Crystal record: FeAgPd5Cu2 (Fmm2)

FeAgPd5Cu2 was derived from FePd6Cu2 (Fmmm; itself a constructed crystal) by replacing 16.7% of the Pd by Ag in an ordered pattern.

PBEsol: plane-wave DFT (VASP), gave the structure
MACE-MPA-0: machine-learned potential, relaxed for itself

Computing times, on virtual CPUs of a shared AMD EPYC server
Method | k-points | One run
PBEsol (VASP) | 9×9×9 | not given
MACE-MPA-0 | n/a | under 1 s on 1 CPU
PBEsol+DMFT (w2dynamics) | 10×10×10 | 27 min on 16 CPUs
One run is the wall time to compute the 9-atom cell from scratch, at fixed geometry with those k-points, plus any analysis of its bands, orbitals and charges, which differs between methods. DMFT's k-points and times are for primitive cells, which can have fewer atoms, and one run covers its bands and all the iterations of its loop.

The density of states is a broadened average over interpolated bands, and can be 20% or more from the value at the Fermi level itself. The spins were started parallel, and another order may lie lower.

data_FeAgPd5Cu2
_symmetry_space_group_name_H-M 'Fmm2'
_symmetry_Int_Tables_number 42
_cell_length_a 3.933
_cell_length_b 11.631
_cell_length_c 10.869
_cell_angle_alpha 90
_cell_angle_beta 90
_cell_angle_gamma 90
loop_
_atom_site_label
_atom_site_fract_x
_atom_site_fract_y
_atom_site_fract_z
Fe1 0 0 0.0054
Cu1 0 0.3325 0.0001
Ag1 0 0 0.3375
Pd1 0 0 0.6548
Pd2 0 0.1677 0.158
Pd3 0 0.3343 0.3431

Property | PBEsol | MACE-MPA-0
Formation energy (eV/atom) | −0.060 | −0.074
Spin moment per atom (μB) | 0.47 | n/a
Volume per atom (Å³) | 13.81 | 14.64
Bulk modulus (GPa) | n/a | 145
Density of states within 0.4 eV of E_F (states/eV per atom) | 0.69 | n/a

It has no band gap in PBEsol, and the states at the Fermi level are mainly Pd d and Fe d. Dynamical mean-field theory (PBEsol+DMFT in w2dynamics; U = 6.6 eV and J = 0.82 eV on Fe d; U = 5.1 eV and J = 0.7 eV on Pd d) describes the paramagnet at 600 K. Such results depend on U and J. The paramagnet is a metal whose carriers scatter strongly off the large moments of Fe, so no mass enhancement is given. It has unscreened d moments of up to 2.9 μB.

At 0 K, MACE-MPA-0 finds no imaginary vibration in a supercell of 72 atoms. Its PBEsol energy of mixing from FePd6Cu2 and FeAg6Cu2 in the Fmmm structure is −10 meV/atom.